Relaxed surfaces of O3RbPa (Pm-3m)

Miller indices refer to the conventional cell with roughly a = 4.4 Å. A slab's termination, or an adsorbate's site, needn't be the most stable one. Unless it was free, the lattice is the bulk crystal's, which may come from another functional.

A (110) slab (30 O, 10 Pa and 10 Rb atoms), relaxed in r2SCAN:
50
Lattice="6.1967 0 0 0 8.7634 0 0 0 31.3917" pbc="T T F"
O 1.495 2.191 8.334
O 4.702 6.573 8.334
Rb 0 0 9.348
Rb 0 4.382 9.348
O 3.098 0 9.489
Pa 2.987 2.191 9.537
O 3.098 4.382 9.489
Pa 3.21 6.573 9.537
O 4.682 2.191 10.888
O 1.515 6.573 10.888
O 1.597 2.191 11.219
O 4.6 6.573 11.219
O 0 0 12.587
Rb 3.098 0 12.608
Pa 6.172 2.191 12.595
O 0 4.382 12.587
Rb 3.098 4.382 12.608
Pa 0.025 6.573 12.595
O 4.602 2.191 14.108
O 1.595 6.573 14.108
O 1.5 2.191 14.186
O 4.696 6.573 14.186
Rb 0 0 15.696
O 3.098 0 15.696
Pa 3.063 2.191 15.696
Rb 0 4.382 15.696
O 3.098 4.382 15.696
Pa 3.133 6.573 15.696
O 1.5 2.191 17.205
O 4.696 6.573 17.205
O 4.602 2.191 17.284
O 1.595 6.573 17.284
O 0 0 18.804
Rb 3.098 0 18.784
Pa 6.172 2.191 18.797
O 0 4.382 18.804
Rb 3.098 4.382 18.784
Pa 0.025 6.573 18.797
O 1.597 2.191 20.173
O 4.6 6.573 20.173
O 4.682 2.191 20.504
O 1.515 6.573 20.504
O 3.098 0 21.903
Pa 2.987 2.191 21.855
O 3.098 4.382 21.903
Pa 3.21 6.573 21.855
Rb 0 0 22.043
Rb 0 4.382 22.043
O 1.495 2.191 23.058
O 4.702 6.573 23.058

A (310) slab (48 O, 16 Pa and 16 Rb atoms), relaxed in r2SCAN:
80
Lattice="8.7634 0 0 0 13.8562 0 0 0 26.985" pbc="T T F"
O 2.191 4.503 7.96
O 2.191 11.575 8.263
O 4.568 2.797 8.486
O 8.577 2.797 8.486
Pa 2.191 2.744 8.62
Pa 6.573 2.67 8.695
Rb 0.16 9.537 8.658
Rb 4.222 9.537 8.658
O 2.191 0.845 9.223
O 6.573 0.716 9.313
O 6.573 7.543 9.489
O 2.191 7.815 9.549
Rb 0.155 5.737 9.813
Rb 4.227 5.737 9.813
Pa 2.191 12.439 9.987
O 4.511 12.448 10.034
O 8.634 12.448 10.034
Pa 6.573 12.471 10.122
O 6.573 10.401 10.368
O 6.573 3.531 10.556
O 2.191 3.385 10.673
O 2.191 10.484 10.908
Pa 6.573 8.287 11.337
Rb 0.029 1.361 11.44
Rb 4.353 1.361 11.44
O 4.392 8.325 11.426
O 8.753 8.325 11.426
Pa 2.191 8.34 11.477
O 2.191 13.26 12.005
O 2.191 6.116 12.077
O 6.573 13.146 12.143
O 6.573 6.151 12.22
Pa 2.191 4.141 12.754
O 4.392 4.108 12.778
O 8.753 4.108 12.778
Pa 6.573 4.17 12.811
Rb 0.026 11.061 12.835
Rb 4.356 11.061 12.835
O 6.573 2.084 13.429
O 6.573 9.111 13.366
O 2.191 2.073 13.556
O 2.191 8.902 13.619
Rb 4.408 6.952 14.15
Rb 8.737 6.952 14.15
O 0.01 0.049 14.207
O 4.372 0.049 14.207
Pa 6.573 0.016 14.231
Pa 2.191 13.843 14.174
O 2.191 4.867 14.842
O 2.191 11.862 14.765
O 6.573 11.897 14.908
O 6.573 4.753 14.98
Rb 4.411 2.796 15.545
Rb 8.734 2.796 15.545
Pa 6.573 9.674 15.508
O 0.01 9.688 15.559
Pa 2.191 9.726 15.648
O 4.372 9.688 15.559
O 6.573 7.529 16.077
O 6.573 0.772 16.312
O 2.191 0.626 16.429
O 2.191 7.612 16.617
Pa 2.191 5.542 16.863
O 0.129 5.565 16.951
O 4.252 5.565 16.951
Pa 6.573 5.574 16.998
Rb 4.537 12.276 17.172
Rb 8.608 12.276 17.172
O 6.573 10.198 17.436
O 2.191 10.47 17.496
O 2.191 3.441 17.672
O 6.573 3.312 17.762
Pa 2.191 1.487 18.29
Rb 4.541 8.476 18.327
Rb 8.604 8.476 18.327
Pa 6.573 1.413 18.365
O 0.186 1.36 18.499
O 4.195 1.36 18.499
O 6.573 6.438 18.722
O 6.573 13.51 19.025

A (100) slab (24 O, 8 Pa and 8 Rb atoms), relaxed in r2SCAN:
40
Lattice="4.3817 0 0 0 8.7634 0 0 0 33.4269" pbc="T T F"
Rb 0 3.982 7.858
O 2.191 2.366 8.161
O 0 6.548 9.888
O 2.191 4.562 10.035
Pa 2.191 2.169 10.101
O 0 2.3 10.206
Pa 2.191 6.603 10.188
O 2.191 8.637 10.263
Rb 0 0.045 12.327
O 2.191 2.231 12.33
Rb 0 4.364 12.311
O 2.191 6.533 12.336
O 0 2.198 14.514
Pa 2.191 2.201 14.507
O 2.191 4.396 14.537
O 0 6.581 14.524
Pa 2.191 6.577 14.539
O 2.191 8.762 14.507
Rb 0 0.007 16.711
O 2.191 2.198 16.699
Rb 0 4.389 16.716
O 2.191 6.579 16.728
O 2.191 0.015 18.89
O 0 2.2 18.903
Pa 2.191 2.195 18.888
O 2.191 4.381 18.92
O 0 6.58 18.913
Pa 2.191 6.583 18.92
O 2.191 2.151 21.091
Rb 0 4.427 21.1
O 2.191 6.613 21.097
Rb 0 8.746 21.116
Pa 2.191 2.221 23.239
O 2.191 4.255 23.164
O 0 6.681 23.221
Pa 2.191 6.551 23.326
O 2.191 0.18 23.392
O 0 2.166 23.539
O 2.191 6.748 25.266
Rb 0 8.364 25.568
